Relaxed point defects in Cu3VS4 (P-43m)

Each is one defect in a periodic cell, named by the atoms that it adds and removes. Nearby atoms may have rearranged, and its site needn't be the most stable one. Unless it was free, the lattice is the bulk crystal's, which may come from another functional.

Ni in place of one Cu atom (Cu23NiS32V8, charge +1, atomic moments summing to 1.8 μB), loosely relaxed in r2SCAN:
64
Lattice="10.7549 0 0 0 10.7549 0 0 0 10.7549" pbc="T T T"
S 1.407 1.436 1.436
S 6.796 1.415 1.417
S 9.356 3.938 1.447
S 3.964 3.964 1.412
S 1.412 6.797 1.406
S 6.799 6.791 1.414
S 3.954 9.339 1.413
S 9.34 9.332 1.406
V 2.72 2.683 2.684
Cu 5.378 2.689 2.69
V 8.036 2.694 2.695
Ni 10.753 2.669 2.669
Cu 2.678 5.376 2.68
Cu 8.069 5.38 2.698
Cu -0.001 8.064 2.687
V 2.682 8.065 2.686
Cu 5.377 8.065 2.689
V 8.071 8.064 2.687
Cu 2.685 10.747 2.699
Cu 8.08 10.752 2.681
S 9.358 1.447 3.94
S 1.389 3.923 3.924
S 3.964 1.412 3.966
S 6.787 3.966 3.968
S 3.953 6.788 3.962
S 9.34 6.797 3.97
S 1.414 9.332 3.967
S 6.802 9.341 3.96
Cu 2.676 2.68 5.377
Cu 8.07 2.697 5.381
Cu 2.69 8.063 5.378
Cu 8.065 8.066 5.379
S 1.411 1.406 6.797
S 6.798 1.414 6.791
S 3.952 3.96 6.788
S 9.34 3.968 6.797
S 1.413 6.792 6.792
S 6.791 6.792 6.792
S 3.962 9.337 6.792
S 9.34 9.338 6.792
V 2.681 2.685 8.065
Cu 5.377 2.689 8.066
V 8.07 2.687 8.065
Cu 10.753 2.687 8.065
Cu 2.689 5.377 8.064
Cu 8.065 5.378 8.066
Cu -0.001 8.064 8.065
V 2.688 8.064 8.065
Cu 5.377 8.065 8.065
V 8.066 8.065 8.065
Cu 2.689 10.751 8.066
Cu 8.066 10.751 8.064
S 3.954 1.413 9.339
S 9.34 1.406 9.335
S 1.413 3.965 9.333
S 6.8 3.96 9.342
S 3.962 6.792 9.338
S 9.34 6.792 9.339
S 1.416 9.335 9.336
S 6.792 9.336 9.337
Cu 2.687 2.698 10.747
Cu 8.075 2.68 10.752
Cu 2.689 8.065 10.751
Cu 8.065 8.063 10.751

Ni in place of one Cu atom (Cu23NiS32V8, charge +3, atomic moments summing to 3.4 μB), loosely relaxed in r2SCAN:
64
Lattice="10.7549 0 0 0 10.7549 0 0 0 10.7549" pbc="T T T"
Cu 2.694 8.065 0.001
Cu 8.067 8.062 0
S 1.399 1.44 1.441
S 6.788 1.413 1.415
S 9.359 3.93 1.448
S 3.971 3.96 1.414
S 1.414 6.794 1.414
S 6.799 6.788 1.424
S 3.954 9.342 1.424
S 9.342 9.332 1.414
Ni 0.002 2.679 2.679
V 2.724 2.682 2.683
Cu 5.379 2.687 2.688
V 8.032 2.689 2.69
Cu 2.686 5.374 2.677
Cu 8.071 5.376 2.698
Cu 0.002 8.064 2.687
V 2.682 8.064 2.69
Cu 5.377 8.064 2.688
V 8.072 8.063 2.688
Cu 2.684 10.751 2.7
Cu 8.076 10.752 2.677
S 9.361 1.447 3.93
S 1.393 3.923 3.922
S 3.97 1.413 3.961
S 6.784 3.96 3.961
S 3.953 6.786 3.956
S 9.34 6.796 3.963
S 1.413 9.333 3.964
S 6.8 9.342 3.953
Cu 2.683 2.675 5.374
Cu 8.072 2.697 5.377
Cu 2.691 8.061 5.374
Cu 8.064 8.065 5.373
S 1.414 1.414 6.794
S 6.799 1.424 6.787
S 3.95 3.953 6.785
S 9.34 3.962 6.796
S 1.413 6.796 6.794
S 6.79 6.797 6.794
S 3.953 9.331 6.795
S 9.33 9.331 6.796
Cu 2.695 0 8.065
Cu 8.068 -0.001 8.062
Cu 0.001 2.687 8.065
V 2.681 2.688 8.065
Cu 5.377 2.688 8.065
V 8.071 2.688 8.064
Cu 2.691 5.375 8.061
Cu 8.064 5.374 8.066
Cu 0.002 8.066 8.068
V 2.683 8.064 8.065
Cu 5.379 8.067 8.067
V 8.059 8.066 8.066
S 3.952 1.424 9.344
S 9.34 1.414 9.335
S 1.414 3.962 9.335
S 6.8 3.952 9.344
S 3.953 6.797 9.335
S 9.329 6.798 9.335
S 1.42 9.335 9.338
S 6.795 9.336 9.339
Cu 2.685 2.7 10.752
Cu 8.071 2.676 10.754

Ni in place of one Cu atom (Cu23NiS32V8, atomic moments summing to 0.9 μB), relaxed in r2SCAN:
64
Lattice="10.7549 0 0 0 10.7549 0 0 0 10.7549" pbc="T T T"
Cu 2.692 2.689 -0.001
Cu 8.07 2.677 0.003
Cu 2.69 8.064 0.001
Cu 8.066 8.064 0.001
S 1.378 1.438 1.41
S 6.794 1.406 1.427
S 9.375 3.915 1.433
S 3.956 3.969 1.418
S 1.415 6.792 1.414
S 6.806 6.786 1.421
S 3.956 9.342 1.416
S 9.349 9.333 1.409
Cu 2.669 0 2.681
Cu 8.107 0.002 2.692
Ni 0.029 2.697 2.695
V 2.675 2.688 2.688
Cu 5.369 2.686 2.688
V 8.056 2.687 2.689
Cu 2.68 5.378 2.697
Cu 8.095 5.373 2.689
Cu 0.004 8.064 2.689
V 2.686 8.066 2.689
Cu 5.382 8.068 2.689
V 8.077 8.065 2.688
S 9.379 1.464 3.948
S 3.953 1.405 3.958
S 1.389 3.946 3.971
S 6.793 3.964 3.951
S 3.96 6.792 3.964
S 9.347 6.796 3.968
S 1.414 9.336 3.963
S 6.81 9.346 3.955
Cu 2.695 2.686 5.38
Cu 8.07 2.697 5.378
Cu 2.689 8.066 5.378
Cu 8.066 8.067 5.378
S 1.417 1.414 6.795
S 6.798 1.417 6.789
S 3.964 3.963 6.794
S 9.34 3.964 6.798
S 1.417 6.793 6.793
S 6.794 6.793 6.793
S 3.963 9.338 6.793
S 9.341 9.338 6.793
Cu 8.066 -0.001 8.065
Cu 0.002 2.687 8.067
V 2.691 2.688 8.067
Cu 5.38 2.688 8.068
V 8.069 2.687 8.068
Cu 2.69 5.377 8.066
Cu 8.065 5.377 8.069
Cu 0.001 8.065 8.066
V 2.69 8.065 8.066
Cu 5.378 8.066 8.067
V 8.068 8.065 8.067
Cu 2.69 10.754 8.067
S 3.963 1.413 9.342
S 9.341 1.411 9.339
S 1.419 3.96 9.338
S 6.799 3.957 9.345
S 3.963 6.793 9.34
S 9.341 6.793 9.34
S 1.419 9.336 9.338
S 6.796 9.337 9.339

Ni in place of one Cu atom (Cu47NiS64V16, charge -1), relaxed in r2SCAN:
128
Lattice="10.7549 10.7549 0 10.7549 0 -10.7549 0 10.7549 -10.7549" pbc="T T T"
Cu 13.411 13.415 -21.502
S 12.087 12.187 -20.074
S 14.687 14.723 -20.099
S 17.547 17.548 -20.091
S 20.104 20.09 -20.086
Cu 8.104 10.759 -18.793
Cu 13.412 10.76 -18.846
Ni 10.759 13.44 -18.817
V 13.392 13.444 -18.82
Cu 16.106 13.444 -18.82
Cu 18.817 16.13 -18.816
Cu 16.136 18.819 -18.806
V 18.826 18.821 -18.818
S 12.171 9.335 -17.552
S 9.427 12.186 -17.565
S 12.088 14.698 -17.565
S 17.537 14.712 -17.55
S 14.685 12.167 -17.542
S 14.71 17.539 -17.545
S 20.095 17.542 -17.544
S 17.561 20.1 -17.545
Cu 8.07 8.065 -16.13
Cu 8.105 13.415 -16.136
Cu 18.816 13.446 -16.132
Cu 13.412 13.472 -16.135
Cu 13.448 18.82 -16.129
S 12.175 6.791 -14.715
S 9.344 9.339 -14.716
S 14.72 9.34 -14.716
S 6.805 12.167 -14.724
S 12.169 12.176 -14.712
S 17.546 12.171 -14.712
S 9.349 14.71 -14.713
S 14.712 14.72 -14.723
S 20.097 14.72 -14.722
S 12.174 17.546 -14.715
S 17.55 17.546 -14.715
S 14.722 20.094 -14.716
Cu 8.071 5.377 -13.442
Cu 5.381 8.066 -13.442
V 8.071 8.065 -13.442
Cu 10.759 8.066 -13.442
V 13.448 8.065 -13.442
Cu 2.693 10.753 -13.442
Cu 8.07 10.753 -13.442
Cu 13.445 10.757 -13.445
Cu 5.381 13.428 -13.441
V 8.071 13.441 -13.444
Cu 10.759 13.443 -13.432
V 13.447 13.446 -13.444
V 18.826 13.444 -13.441
Cu 16.136 13.457 -13.442
Cu 8.073 16.128 -13.444
Cu 13.448 16.133 -13.441
Cu 10.758 18.82 -13.442
V 13.447 18.821 -13.442
S 12.169 3.954 -12.172
S 9.343 6.793 -12.17
S 14.718 6.793 -12.168
S 6.797 9.338 -12.168
S 12.175 9.339 -12.169
S 17.554 9.338 -12.169
S 3.955 12.168 -12.161
S 9.341 12.167 -12.164
S 14.724 12.173 -12.172
S 20.102 12.176 -12.173
S 6.793 14.713 -12.171
S 12.176 14.719 -12.162
S 17.563 14.717 -12.16
S 9.342 17.547 -12.169
S 14.72 17.548 -12.169
S 12.174 20.093 -12.169
Cu 2.693 8.066 -10.753
Cu 8.071 8.065 -10.754
Cu 13.445 8.064 -10.75
Cu 8.061 13.439 -10.752
Cu 13.456 13.447 -10.751
Cu 8.073 18.821 -10.75
Cu 8.107 2.715 -10.747
S 9.431 3.941 -9.319
S 6.807 6.782 -9.341
S 12.168 6.795 -9.332
S 3.958 9.348 -9.34
S 9.342 9.346 -9.342
S 14.726 9.337 -9.335
S 6.78 12.173 -9.334
S 12.181 12.17 -9.337
S 17.584 12.163 -9.344
S 9.337 14.715 -9.337
S 14.737 14.713 -9.334
S 12.176 17.541 -9.341
Cu 5.411 2.688 -8.066
V 8.125 2.686 -8.065
Cu 2.701 5.376 -8.068
Cu 8.108 5.37 -8.093
V 2.692 8.067 -8.066
Cu 5.382 8.064 -8.079
V 8.072 8.063 -8.067
Cu 10.759 8.077 -8.065
V 13.447 8.064 -8.063
Cu 8.061 10.755 -8.069
Cu 13.457 10.756 -8.061
V 8.057 13.443 -8.065
Cu 10.759 13.443 -8.064
V 13.46 13.443 -8.065
Cu 10.759 18.81 -8.064
Cu 13.41 5.371 -8.038
S 6.832 3.966 -6.787
S 3.969 6.796 -6.794
S 9.348 6.796 -6.799
S 6.794 9.334 -6.794
S 12.177 9.344 -6.788
S 9.335 12.171 -6.793
S 14.736 12.175 -6.796
S 12.182 14.715 -6.792
Cu 2.702 2.684 -5.377
Cu 2.691 8.067 -5.378
Cu 8.074 8.062 -5.378
S 3.971 3.959 -3.957
S 6.798 6.791 -3.961
S 9.344 9.339 -3.961
S 12.176 12.165 -3.967
V 2.692 2.686 -2.685
Cu 2.69 5.374 -2.684
Cu 5.381 8.065 -2.687
V 8.07 8.065 -2.688
Cu 8.073 10.756 -2.686
Cu 10.759 13.443 -2.698
